Relaxed structures from a DFT study of these cases:
- a 2-atom Au cluster on monolayer WS2
- a single Au adatom on monolayer WS2
- a 3-atom Au cluster on monolayer WS2
- a 4-atom Au cluster on monolayer WS2
- a 5-atom Au cluster on monolayer WS2
- a 6-atom Au cluster on monolayer WS2

They can include metastable forms and reference structures, such as a clean host or a free molecule. Learned potentials proposed many of the starting structures, and made any amorphous part.

A slab (Au6S32W16), relaxed in rev-vdW-DF2:
54
Lattice="12.6932 0 0 6.3466 10.9926 0 0 0 21.6218" pbc="T T F"
S 1.582 0.921 1.994
S 4.761 0.917 1.983
S 7.933 0.916 1.983
S 11.111 0.921 1.995
S 3.168 3.665 1.995
S 6.346 3.665 1.988
S 9.526 3.665 1.995
S 12.693 3.664 2.003
S 4.756 6.412 1.986
S 7.938 6.411 1.986
S 11.108 6.407 1.995
S 14.278 6.407 1.994
S 6.346 9.164 1.986
S 9.518 9.158 1.988
S 12.693 9.161 1.983
S 15.869 9.159 1.988
W 3.173 0 3.561
W 6.346 0 3.564
W 9.52 0 3.561
W 1.587 2.748 3.576
W 4.76 2.748 3.563
W 7.933 2.748 3.562
W 11.106 2.748 3.577
W 3.175 5.497 3.57
W 6.347 5.503 3.557
W 9.518 5.497 3.571
W 12.693 5.497 3.576
W 4.766 8.241 3.56
W 7.927 8.241 3.559
W 11.106 8.244 3.562
W 14.28 8.244 3.561
W 6.347 10.991 3.57
S 1.591 0.912 5.148
S 4.756 0.917 5.131
S 7.937 0.918 5.131
S 11.103 0.911 5.148
S 3.178 3.664 5.149
S 6.347 3.669 5.138
S 9.514 3.663 5.149
S 4.764 6.413 5.142
S 7.929 6.413 5.142
S 11.105 6.417 5.148
S 14.282 6.418 5.148
S 6.347 9.157 5.143
S 9.517 9.16 5.138
S 12.694 9.157 5.131
S 15.869 9.159 5.138
S 12.694 3.664 5.152
Au 6.35 2.843 7.469
Au 10.233 9.567 7.47
Au 15.155 9.569 7.47
Au 4.977 0.79 8.491
Au 7.721 0.791 8.496
Au 12.694 9.407 8.498

A slab (Au6S32W16), relaxed in PBEsol:
54
Lattice="12.5852 0 0 6.2926 10.8991 0 0 0 21.4378" pbc="T T F"
S 1.57 0.906 1.966
S 4.723 0.912 1.968
S 7.867 0.907 1.97
S 11.012 0.905 1.975
S 3.151 3.634 1.968
S 6.294 3.634 1.968
S 9.439 3.628 1.966
S 12.587 3.625 1.969
S 4.719 6.36 1.97
S 7.861 6.36 1.966
S 11.014 6.359 1.962
S 14.163 6.358 1.965
S 6.289 9.084 1.975
S 9.433 9.088 1.969
S 12.588 9.086 1.965
S 15.732 9.083 1.973
W 0.001 0.001 3.543
W 3.146 0.009 3.533
W 6.293 0.001 3.537
W 1.581 2.719 3.533
W 4.723 2.727 3.536
W 7.865 2.723 3.535
W 11.01 2.723 3.539
W 3.147 5.449 3.537
W 6.291 5.45 3.535
W 9.435 5.447 3.528
W 12.592 5.445 3.527
W 7.863 8.174 3.539
W 11.011 8.182 3.527
W 14.155 8.173 3.536
W 17.302 8.174 3.541
W 15.73 10.898 3.541
S 1.576 0.91 5.107
S 4.721 0.911 5.104
S 7.864 0.909 5.106
S 11.01 0.909 5.109
S 3.15 3.633 5.104
S 6.294 3.634 5.103
S 9.436 3.634 5.104
S 12.595 3.627 5.102
S 4.719 6.356 5.106
S 7.865 6.355 5.104
S 11.012 6.358 5.073
S 14.156 6.355 5.105
S 6.292 9.081 5.109
S 9.438 9.094 5.102
S 12.581 9.082 5.105
S 15.727 9.08 5.106
Au 12.374 4.047 7.441
Au 11.03 6.368 7.418
Au 9.693 8.693 7.441
Au 11.749 5.161 9.696
Au 10.345 7.596 9.696
Au 11.026 6.366 11.878

A slab (Au6S32W16), relaxed in rev-vdW-DF2:
54
Lattice="12.6932 0 0 6.3466 10.9926 0 0 0 21.6218" pbc="T T F"
S 1.584 0.915 1.987
S 4.764 0.92 1.99
S 7.935 0.914 1.994
S 11.105 0.913 1.997
S 3.178 3.666 1.99
S 6.348 3.665 1.992
S 9.519 3.659 1.988
S 12.695 3.656 1.989
S 4.759 6.415 1.994
S 7.928 6.414 1.988
S 11.108 6.413 1.981
S 14.285 6.413 1.987
S 6.343 9.161 1.997
S 9.514 9.167 1.988
S 12.697 9.165 1.987
S 15.867 9.161 1.997
W 0.001 0.001 3.572
W 3.173 0.01 3.562
W 6.347 0.001 3.569
W 1.595 2.743 3.562
W 4.763 2.75 3.568
W 7.932 2.747 3.567
W 11.104 2.746 3.568
W 3.174 5.496 3.569
W 6.345 5.496 3.567
W 9.516 5.494 3.557
W 12.7 5.492 3.555
W 7.93 8.243 3.568
W 14.277 8.243 3.567
W 17.451 8.244 3.573
W 11.106 8.252 3.555
W 15.865 10.991 3.573
S 1.589 0.917 5.146
S 4.761 0.919 5.144
S 7.931 0.917 5.147
S 11.106 0.917 5.149
S 3.176 3.663 5.144
S 6.348 3.665 5.144
S 9.517 3.666 5.142
S 12.703 3.659 5.135
S 4.759 6.41 5.147
S 7.934 6.409 5.142
S 11.107 6.412 5.108
S 14.276 6.41 5.144
S 6.347 9.16 5.149
S 9.52 9.171 5.135
S 12.689 9.159 5.144
S 15.861 9.157 5.147
Au 12.488 4.072 7.536
Au 11.127 6.425 7.507
Au 9.77 8.78 7.536
Au 11.861 5.196 9.811
Au 10.431 7.675 9.811
Au 11.132 6.427 12.015
